Relaxed crystal structures

InAlO2 (Pbca), relaxed in r2SCAN:
{"group": "Pbca", "cell": {"a": 5.466, "b": 11.211, "c": 16}, "sites": [["In", "8c", 0.7644, -0.0336, 0.0754], ["In", "8c", 1.0162, 0.2427, 0.2227], ["Al", "8c", 0.2608, -0.0041, 0.1856], ["Al", "8c", 0.2886, 0.2502, 0.0576], ["O", "8c", 0.5926, 0.277, 0.0277], ["O", "8c", 0.1792, 0.3709, 0.1202], ["O", "8c", 0.4748, 0.9871, 0.2664], ["O", "8c", 0.251, 0.1287, 0.1272]]}

KInAl2O4 (P213), relaxed in r2SCAN:
{"group": "P2_13", "cell": {"a": 7.864}, "sites": [["In", "4a", 0.7876, 0.7876, 0.7876], ["K", "4a", 0.5331, 0.5331, 0.5331], ["Al", "4a", 0.2732, 0.2732, 0.2732], ["Al", "4a", 1.0181, 1.0181, 1.0181], ["O", "4a", 0.1456, 0.1456, 0.1456], ["O", "12b", 0.6346, 0.6566, 0.0601]]}

Cd2Al3O6 (I-43m), relaxed in r2SCAN:
{"group": "I-43m", "cell": {"a": 8.503}, "sites": [["Cd", "8c", 0.1348, 0.1348, 0.1348], ["Al", "12d", 0.25, 0.5, 0], ["O", "24g", 0.1331, 0.1331, 0.3943]]}

Ca3CdAl6O12 (R3m), relaxed in r2SCAN:
{"group": "R3m", "cell": {"a": 12.669, "c": 7.536}, "sites": [["Cd", "3a", 0, 0, 0.22], ["Ca", "9b", 0.1134, 0.2268, 0.8331], ["Al", "18c", -0.0004, 0.7538, 0.4446], ["O", "9b", 0.0883, 0.1766, 0.4213], ["O", "9b", 0.1857, 0.3714, 0.0316], ["O", "18c", 0.7221, 0.7208, 0.6715]]}

InAlSiO4 (Pna21), relaxed in r2SCAN:
{"group": "Pna2_1", "cell": {"a": 10.084, "b": 8.322, "c": 5.061}, "sites": [["In", "4a", 0.4214, 0.1133, 0.8], ["Al", "4a", 0.1695, 0.0633, 0.2928], ["Si", "4a", 0.3589, 0.3633, 0.2924], ["O", "4a", 1.0159, 0.1507, 0.2437], ["O", "4a", 0.2949, 0.1944, 0.1863], ["O", "4a", 0.2034, 0.0129, 0.6243], ["O", "4a", 0.179, 0.8862, 0.1022]]}

InAlSiO4 (Pna21), relaxed in r2SCAN:
{"group": "Pna2_1", "cell": {"a": 9.973, "b": 8.375, "c": 5.088}, "sites": [["In", "4a", 0.4207, 0.1143, 0.8], ["Si", "4a", 0.1768, 0.0649, 0.2942], ["Al", "4a", 0.3628, 0.3683, 0.2964], ["O", "4a", 0.0337, 0.1498, 0.2528], ["O", "4a", 0.2962, 0.1838, 0.1933], ["O", "4a", 0.2052, 0.0223, 0.603], ["O", "4a", 0.1841, 0.9006, 0.1226]]}

InAlSiO4 (R3c), relaxed in r2SCAN:
{"group": "R3c", "cell": {"a": 12.596, "c": 15.207}, "sites": [["In", "18b", 0.1955, 0.1009, 0.944], ["Al", "18b", 0.0015, 0.755, 0.2414], ["Si", "18b", 0.7504, 0.7486, 0.2423], ["O", "18b", 0.8952, 0.8024, 0.2354], ["O", "18b", 0.8167, 0.6185, 0.0417], ["O", "18b", 0.0026, 0.2909, 0.8513], ["O", "18b", 0.2899, 0.2891, 0.8449]]}

InAlSiO4 (Pna21), relaxed in r2SCANh:
{"group": "Pna2_1", "cell": {"a": 10.064, "b": 8.312, "c": 5.051}, "sites": [["In", "4a", 0.421, 0.1142, 0.8], ["Al", "4a", 0.1694, 0.0639, 0.292], ["Si", "4a", 0.3586, 0.364, 0.2916], ["O", "4a", 0.0155, 0.1502, 0.2431], ["O", "4a", 0.2945, 0.1954, 0.1854], ["O", "4a", 0.2034, 0.0135, 0.6234], ["O", "4a", 0.1792, 0.8871, 0.1012]]}

InAlSiO4 (P21/c), relaxed in r2SCANh:
{"group": "P2_1/n", "cell": {"a": 5.029, "b": 9.979, "c": 8.391, "beta": 91.87}, "sites": [["In", "4e", 0.7831, 0.4289, 0.1189], ["Al", "4e", 0.2997, 0.1665, 0.0639], ["Si", "4e", 0.277, 0.3554, 0.363], ["O", "4e", 0.31, 0.0099, 0.152], ["O", "4e", 0.1811, 0.2878, 0.1942], ["O", "4e", 0.6221, 0.2141, 0.0095], ["O", "4e", 0.0947, 0.1647, 0.8902]]}

InAlSiO4 (P21/c), relaxed in r2SCANh:
{"group": "P2_1/n", "cell": {"a": 5.054, "b": 9.85, "c": 8.439, "beta": 91.62}, "sites": [["In", "4e", 0.7884, 0.4308, 0.1246], ["Si", "4e", 0.3027, 0.1724, 0.0681], ["Al", "4e", 0.2831, 0.3583, 0.3696], ["O", "4e", 0.3069, 0.0266, 0.1539], ["O", "4e", 0.1881, 0.2877, 0.1859], ["O", "4e", 0.6031, 0.2152, 0.0222], ["O", "4e", 0.1196, 0.1674, 0.9064]]}

In3Al3Si5O16 (P1), relaxed in r2SCANh:
{"group": "P1", "cell": {"a": 5.064, "b": 9.922, "c": 8.34, "alpha": 88.83, "beta": 91.83, "gamma": 90.4}, "sites": [["In", "1a", 0.717, 0.929, 0.381], ["In", "1a", 0.1774, 0.5616, 0.8875], ["In", "1a", 0.2691, 0.088, 0.5785], ["Al", "1a", 0.1902, 0.6729, 0.4252], ["Al", "1a", 0.6867, 0.8356, 0.9302], ["Al", "1a", 0.7858, 0.3433, 0.5464], ["Si", "1a", 0.2635, 0.1788, 0.052], ["Si", "1a", 0.2636, 0.3701, 0.341], ["Si", "1a", 0.2003, 0.8677, 0.1288], ["Si", "1a", 0.7135, 0.6473, 0.6317], ["Si", "1a", 0.747, 0.1485, 0.8514], ["O", "1a", 0.2538, 0.0302, 0.1371], ["O", "1a", 0.174, 0.524, 0.3231], ["O", "1a", 0.7081, 0.99, 0.8337], ["O", "1a", 0.8185, 0.495, 0.6453], ["O", "1a", 0.1897, 0.2923, 0.1751], ["O", "1a", 0.3032, 0.8074, 0.3023], ["O", "1a", 0.7934, 0.7092, 0.806], ["O", "1a", 0.6727, 0.2183, 0.6799], ["O", "1a", 0.5559, 0.2056, -0.0134], ["O", "1a", 0.8753, 0.7249, 0.4889], ["O", "1a", 0.3615, 0.8041, 0.9858], ["O", "1a", 0.0986, 0.2937, 0.4842], ["O", "1a", 0.0532, 0.1853, 0.9005], ["O", "1a", 0.401, 0.6631, 0.5954], ["O", "1a", 0.8874, 0.8376, 0.107], ["O", "1a", 0.5692, 0.3492, 0.3847]]}

In3Al3Si5O16 (P21), relaxed in r2SCAN:
{"group": "P2_1", "cell": {"a": 10.111, "b": 9.871, "c": 8.461, "beta": 92.3}, "sites": [["In", "2a", 0.2872, 0.429, 0.8937], ["In", "2a", 0.9758, 0.5332, 0.6536], ["In", "2a", 0.4809, 0.545, 0.6239], ["Al", "2a", 0.5205, 0.1467, 0.8146], ["Al", "2a", 0.22, 0.8087, 0.6886], ["Al", "2a", 0.7269, 0.8097, 0.6843], ["Si", "2a", 0.0206, 0.1453, 0.819], ["Si", "2a", 0.0171, 0.3388, 0.1051], ["Si", "2a", 0.5125, 0.3293, 0.1194], ["Si", "2a", 0.2397, 0.6235, 0.3814], ["Si", "2a", 0.7488, 0.6177, 0.3888], ["O", "2a", 0.0217, 0, 0.9108], ["O", "2a", 0.5383, -0.0147, 0.901], ["O", "2a", 0.2058, 0.9628, 0.5905], ["O", "2a", 0.7234, 0.9658, 0.5938], ["O", "2a", 0.9801, 0.2662, 0.9363], ["O", "2a", 0.4598, 0.2616, 0.952], ["O", "2a", 0.2692, 0.6857, 0.5565], ["O", "2a", 0.7917, 0.6884, 0.5572], ["O", "2a", 0.1666, 0.1822, 0.7564], ["O", "2a", 0.674, 0.1936, 0.7496], ["O", "2a", 0.0622, 0.7677, 0.7557], ["O", "2a", 0.5674, 0.7597, 0.736], ["O", "2a", 0.9194, 0.1401, 0.6652], ["O", "2a", 0.4067, 0.14, 0.6514], ["O", "2a", 0.3324, 0.812, 0.8476], ["O", "2a", 0.825, 0.8219, 0.861]]}

InAlSiO4 (P63), relaxed in r2SCANh:
{"group": "P6_3", "cell": {"a": 12.656, "c": 5.024}, "sites": [["In", "6c", 0.1184, 0.235, 0.31], ["Si", "6c", 0.3299, 0.4122, 0.7918], ["Al", "6c", 0.0818, 0.4183, 0.7916], ["O", "6c", 0.1972, 0.3884, 0.6944], ["O", "6c", 0.1161, 0.566, 0.7576], ["O", "6c", 0.0386, 0.3587, 0.1156], ["O", "6c", 0.3168, 0.3634, 0.0982]]}
